Relaxed point defects in NiPa2O6 (P321)

Each is one defect in a periodic cell, named by the atoms that it adds and removes. Nearby atoms may have rearranged, and its site needn't be the most stable one. Unless it was free, the lattice is the bulk crystal's, which may come from another functional.

One O vacancy (Ni9O53Pa18, net moment 6 μB), relaxed in r2SCAN+U:
80
Lattice="9.0375 0 -5.1354 -4.5188 7.8267 -5.1354 4.5188 7.8267 5.1354" pbc="T T T"
Pa 5.864 5.478 -7.698
Pa 1.846 7.834 -7.681
Pa 5.864 10.182 -7.713
O 4.491 4.297 -6.488
O 7.474 4.508 -6.523
O 0.182 6.942 -6.531
O 1.506 9.624 -6.489
O 7.553 9.566 -6.497
O 5.901 12.054 -6.54
O 3.15 6.804 -6.287
O 6.098 7.125 -6.286
O 4.337 9.554 -6.292
Pa 7.357 2.872 -5.12
Pa 2.864 4.952 -5.126
Pa -1.218 7.827 -5.132
Ni 4.521 7.834 -5.135
Pa 7.827 7.829 -5.135
Pa 2.867 10.721 -5.139
Pa 7.379 12.802 -5.137
O 7.662 1.028 -3.963
O 4.341 6.119 -3.977
O -2.947 8.531 -3.981
O 3.126 8.857 -3.99
O 8.852 13.948 -3.974
O 6.078 8.485 -3.942
O 8.985 3.528 -3.761
O -1.474 6.091 -3.759
O 1.498 6.058 -3.773
O 9.209 8.734 -3.752
O 4.488 11.362 -3.788
O 6.003 13.909 -3.773
O 2.949 3.29 -3.744
O 5.912 3.694 -3.697
O 7.542 6.12 -3.74
O 0.164 8.72 -3.73
O 7.462 11.146 -3.74
O 1.4 11.424 -3.729
Pa 1.337 2.301 -2.588
Ni 0.011 5.214 -2.579
Ni 9.026 5.243 -2.586
Pa 1.834 7.835 -2.57
Pa 10.87 7.84 -2.58
Pa 5.849 10.17 -2.576
Ni 9.024 10.424 -2.557
Ni 4.517 13.056 -2.576
Pa 1.343 13.316 -2.572
Ni 4.526 2.632 -2.54
Pa 5.841 5.55 -2.539
Ni -0.008 10.433 -2.55
O 3.043 1.728 -1.383
O 1.412 4.195 -1.42
O 4.513 4.326 -1.359
O 7.421 4.631 -1.363
O 0.201 6.924 -1.389
O 9.229 6.938 -1.421
O 7.536 9.488 -1.4
O 1.484 9.594 -1.362
O 5.917 12.047 -1.398
O -0.03 12.147 -1.364
O 2.947 12.341 -1.394
O 10.505 9.596 -1.342
O -0.198 1.727 -1.152
O 3.216 6.795 -1.23
O 12.176 6.817 -1.159
O 4.328 9.524 -1.187
O 1.568 14.979 -1.172
Ni 4.633 7.76 -0.112
Ni -0.001 0.01 0
Pa 2.861 4.978 -0.019
Pa 7.902 7.848 0.04
Pa 2.872 10.678 0.002
O 4.338 6.095 1.142
O 6.103 8.498 1.07
O 3.121 8.89 1.186
O 1.486 6.07 1.338
O 2.944 3.323 1.394
O 7.564 6.092 1.375
O 9.265 8.767 1.417
O 4.522 11.336 1.358
O 1.394 11.442 1.41
